Relaxed surfaces of TaAlAg (P2/m)

Miller indices refer to the conventional cell with roughly a = 5.0 Å, b = 2.8 Å, c = 42.4 Å, beta = 91.7°. A slab's termination, or an adsorbate's site, needn't be the most stable one. Unless it was free, the lattice is the bulk crystal's, which may come from another functional.

A (001) slab (12 Ag, 12 Al and 12 Ta atoms), relaxed in RPBE:
36
Lattice="2.8747 0 0 0 5.1022 0 0 0 55.5395" pbc="T T F"
Ag 0 1.437 7.486
Ag 1.437 3.985 7.471
Ag 1.437 0.552 9.964
Ag 0 3.103 9.97
Ag 1.437 2.219 12.444
Ag 0 4.777 12.431
Al 1.437 3.864 14.77
Ta 0 1.294 14.908
Ta 0 2.969 17.15
Al 1.437 0.41 17.198
Al 1.437 2.021 19.526
Ta 0 4.567 19.538
Ta 0 1.087 21.882
Al 1.437 3.637 21.888
Al 1.437 0.139 24.236
Ta 0 2.688 24.241
Al 1.437 1.749 26.593
Ta 0 4.3 26.593
Ta 0 0.802 28.946
Al 1.437 3.353 28.947
Ta 0 2.414 31.299
Al 1.437 4.964 31.303
Al 1.437 1.465 33.652
Ta 0 4.015 33.657
Ta 0 0.535 36.002
Al 1.437 3.081 36.014
Al 1.437 4.693 38.341
Ta 0 2.133 38.39
Ta 0 3.808 40.632
Al 1.437 1.239 40.77
Ag 0 0.325 43.109
Ag 1.437 2.883 43.096
Ag 0 1.999 45.569
Ag 1.437 4.55 45.576
Ag 1.437 1.117 48.068
Ag 0 3.665 48.053

A (001) slab with O added as an adsorbate (48 Ag, 48 Al, 1 O and 48 Ta atoms), relaxed in RPBE with the first 72 atoms held:
145
Lattice="5.7494 5.1022 0 -5.7494 5.1022 0 0 0 55.5395" pbc="T T F"
Ag 0 1.437 6.236
Ag -4.312 3.985 6.221
Ag -1.437 3.985 6.221
Ag 1.437 3.985 6.221
Ag 4.312 3.985 6.221
Ag -2.875 6.539 6.236
Ag 0 6.539 6.236
Ag 2.875 6.539 6.236
Ag -2.875 3.103 8.72
Ag 0 3.103 8.72
Ag 2.875 3.103 8.72
Ag -4.312 5.654 8.714
Ag -1.437 5.654 8.714
Ag 1.437 5.654 8.714
Ag 4.312 5.654 8.714
Ag 0 8.205 8.72
Ag -1.437 2.219 11.194
Ag 1.437 2.219 11.194
Ag -2.875 4.777 11.181
Ag 0 4.777 11.181
Ag 2.875 4.777 11.181
Ag -1.437 7.322 11.194
Ag 1.437 7.322 11.194
Ag 0 9.879 11.181
Al -4.312 3.864 13.52
Al -1.437 3.864 13.52
Al 1.437 3.864 13.52
Al 4.312 3.864 13.52
Ta 0 1.294 13.658
Ta -2.875 6.396 13.658
Ta 0 6.396 13.658
Ta 2.875 6.396 13.658
Ta -2.875 2.969 15.9
Ta 0 2.969 15.9
Ta 2.875 2.969 15.9
Al -4.312 5.512 15.948
Al -1.437 5.512 15.948
Al 1.437 5.512 15.948
Al 4.312 5.512 15.948
Ta 0 8.071 15.9
Al -1.437 2.021 18.276
Al 1.437 2.021 18.276
Ta -2.875 4.567 18.288
Ta 0 4.567 18.288
Ta 2.875 4.567 18.288
Al -1.437 7.123 18.276
Al 1.437 7.123 18.276
Ta 0 9.669 18.288
Ta 0 1.087 20.632
Al -1.437 3.637 20.638
Al 1.437 3.637 20.638
Ta -2.875 6.19 20.632
Ta 0 6.19 20.632
Ta 2.875 6.19 20.632
Al -1.437 8.74 20.638
Al 1.437 8.74 20.638
Ta -2.875 2.688 22.991
Ta 0 2.688 22.991
Ta 2.875 2.688 22.991
Al -4.312 5.241 22.986
Al -1.437 5.241 22.986
Al 1.437 5.241 22.986
Al 4.312 5.241 22.986
Ta 0 7.79 22.991
Al -1.437 1.749 25.343
Al 1.437 1.749 25.343
Ta -2.875 4.3 25.343
Ta 0 4.3 25.343
Ta 2.875 4.3 25.343
Al -1.437 6.851 25.343
Al 1.437 6.851 25.343
Ta 0 9.403 25.343
Ta 0 0.804 27.697
Al -1.437 3.355 27.697
Al 1.437 3.355 27.697
Ta -2.875 5.906 27.696
Ta 0 5.906 27.696
Ta 2.875 5.906 27.697
Al -1.437 8.457 27.697
Al 1.437 8.457 27.697
Ta 0 2.417 30.051
Al -4.312 4.967 30.054
Al -1.437 4.967 30.054
Al 1.437 4.967 30.054
Al 4.312 4.966 30.054
Ta -2.875 7.519 30.05
Ta 0 7.519 30.05
Ta 2.875 7.52 30.051
Al -1.437 1.469 32.404
Al 1.437 1.468 32.404
Ta -2.875 4.02 32.409
Ta 0 4.02 32.409
Ta 2.875 4.018 32.41
Al -1.437 6.571 32.404
Al 1.438 6.571 32.404
Ta 0 9.12 32.41
Ta -0.001 0.539 34.754
Al -1.437 3.087 34.763
Al 1.438 3.086 34.765
Ta -2.875 5.643 34.756
Ta 0 5.643 34.756
Ta 2.876 5.641 34.754
Al -1.437 8.189 34.768
Al 1.437 8.188 34.765
Ta -0.001 2.138 37.135
Al -4.317 4.694 37.094
Al -1.437 4.695 37.09
Al 1.443 4.694 37.094
Al 4.312 4.696 37.1
Ta -2.873 7.238 37.147
Ta -0.001 7.238 37.147
Ta 2.876 7.24 37.135
Ta -2.874 3.803 39.377
Ta -0.001 3.803 39.377
Ta 2.874 3.802 39.396
Ta 0 8.904 39.396
Al -4.315 6.335 39.519
Al -1.437 6.34 39.534
Al 1.441 6.335 39.519
Al 4.312 6.335 39.513
Ag -1.437 2.871 41.834
Ag 1.439 2.872 41.848
Ag -2.876 5.421 41.848
Ag 0.002 5.421 41.848
Ag 1.436 7.974 41.848
Ag 0.007 0.311 41.876
Ag 2.868 5.413 41.876
Ag -1.437 7.986 41.86
Ag -0.009 2.001 44.322
Ag -1.437 4.537 44.319
Ag 4.312 4.579 44.348
Ag -2.877 7.09 44.291
Ag 0.002 7.09 44.291
Ag 2.884 7.103 44.322
Ag -4.3 4.538 44.354
Ag 1.425 4.538 44.354
Ag 2.891 3.648 46.756
Ag -2.943 3.716 46.836
Ag 0.068 3.716 46.836
Ag -4.304 6.226 46.758
Ag -1.437 6.244 46.772
Ag 1.43 6.226 46.758
Ag -0.017 8.751 46.756
Ag 4.312 6.114 46.923
O -1.437 2.825 48.098

A (001) slab with O added as an adsorbate (48 Ag, 48 Al, 1 O and 48 Ta atoms), relaxed in RPBE with the first 72 atoms held:
145
Lattice="5.7494 5.1022 0 -5.7494 5.1022 0 0 0 55.5395" pbc="T T F"
Ag 0 1.437 6.236
Ag -4.312 3.985 6.221
Ag -1.437 3.985 6.221
Ag 1.437 3.985 6.221
Ag 4.312 3.985 6.221
Ag -2.875 6.539 6.236
Ag 0 6.539 6.236
Ag 2.875 6.539 6.236
Ag -2.875 3.103 8.72
Ag 0 3.103 8.72
Ag 2.875 3.103 8.72
Ag -4.312 5.654 8.714
Ag -1.437 5.654 8.714
Ag 1.437 5.654 8.714
Ag 4.312 5.654 8.714
Ag 0 8.205 8.72
Ag -1.437 2.219 11.194
Ag 1.437 2.219 11.194
Ag -2.875 4.777 11.181
Ag 0 4.777 11.181
Ag 2.875 4.777 11.181
Ag -1.437 7.322 11.194
Ag 1.437 7.322 11.194
Ag 0 9.879 11.181
Al -4.312 3.864 13.52
Al -1.437 3.864 13.52
Al 1.437 3.864 13.52
Al 4.312 3.864 13.52
Ta 0 1.294 13.658
Ta -2.875 6.396 13.658
Ta 0 6.396 13.658
Ta 2.875 6.396 13.658
Ta -2.875 2.969 15.9
Ta 0 2.969 15.9
Ta 2.875 2.969 15.9
Al -4.312 5.512 15.948
Al -1.437 5.512 15.948
Al 1.437 5.512 15.948
Al 4.312 5.512 15.948
Ta 0 8.071 15.9
Al -1.437 2.021 18.276
Al 1.437 2.021 18.276
Ta -2.875 4.567 18.288
Ta 0 4.567 18.288
Ta 2.875 4.567 18.288
Al -1.437 7.123 18.276
Al 1.437 7.123 18.276
Ta 0 9.669 18.288
Ta 0 1.087 20.632
Al -1.437 3.637 20.638
Al 1.437 3.637 20.638
Ta -2.875 6.19 20.632
Ta 0 6.19 20.632
Ta 2.875 6.19 20.632
Al -1.437 8.74 20.638
Al 1.437 8.74 20.638
Ta -2.875 2.688 22.991
Ta 0 2.688 22.991
Ta 2.875 2.688 22.991
Al -4.312 5.241 22.986
Al -1.437 5.241 22.986
Al 1.437 5.241 22.986
Al 4.312 5.241 22.986
Ta 0 7.79 22.991
Al -1.437 1.749 25.343
Al 1.437 1.749 25.343
Ta -2.875 4.3 25.343
Ta 0 4.3 25.343
Ta 2.875 4.3 25.343
Al -1.437 6.851 25.343
Al 1.437 6.851 25.343
Ta 0 9.403 25.343
Ta 0 0.806 27.697
Al -1.437 3.358 27.697
Al 1.437 3.358 27.697
Ta -2.875 5.909 27.696
Ta 0 5.909 27.697
Ta 2.875 5.909 27.696
Al -1.437 8.46 27.697
Al 1.437 8.46 27.697
Ta -2.875 7.524 30.049
Ta 2.875 7.524 30.049
Ta 0 2.423 30.051
Al -4.312 4.972 30.054
Al -1.437 4.972 30.054
Al 1.437 4.972 30.054
Al 4.312 4.972 30.054
Ta 0 7.526 30.051
Al -1.437 1.477 32.404
Al 1.437 1.477 32.404
Ta -2.875 4.027 32.408
Ta 0 4.028 32.41
Ta 2.875 4.027 32.408
Al -1.437 6.579 32.404
Al 1.437 6.579 32.404
Ta 0 9.13 32.409
Ta 0 0.551 34.757
Al -1.437 3.097 34.765
Al 1.437 3.097 34.765
Ta -2.875 5.652 34.752
Ta 0 5.655 34.757
Ta 2.875 5.652 34.752
Al -1.438 8.2 34.765
Al 1.438 8.2 34.765
Ta 0 2.152 37.14
Al -4.313 4.709 37.096
Al -1.438 4.706 37.094
Al 1.438 4.706 37.094
Al 4.313 4.709 37.096
Ta -2.874 7.25 37.139
Ta 2.874 7.25 37.139
Ta 0 7.256 37.143
Ta -2.873 3.815 39.385
Ta 0 3.819 39.39
Ta 2.873 3.815 39.385
Ta 0 8.918 39.392
Al -4.313 6.349 39.516
Al 4.313 6.349 39.516
Al -1.435 6.354 39.521
Al 1.435 6.354 39.521
Ag 0 5.459 41.84
Ag -1.444 8.004 41.849
Ag 1.444 8.004 41.849
Ag 0 0.339 41.877
Ag -1.435 2.897 41.85
Ag 1.435 2.897 41.85
Ag -2.871 5.439 41.851
Ag 2.871 5.439 41.851
Ag 0 2.021 44.347
Ag -4.303 4.594 44.347
Ag -1.423 4.575 44.313
Ag 1.423 4.575 44.313
Ag 4.303 4.594 44.347
Ag -2.891 7.115 44.314
Ag 0 7.143 44.278
Ag 2.891 7.115 44.314
Ag -2.887 3.699 46.744
Ag 2.887 3.699 46.744
Ag -1.429 6.262 46.743
Ag 1.429 6.262 46.743
Ag 0 3.774 46.805
Ag 0 8.767 46.784
Ag -4.24 6.194 46.966
Ag 4.24 6.194 46.966
O 0 2.095 48.149
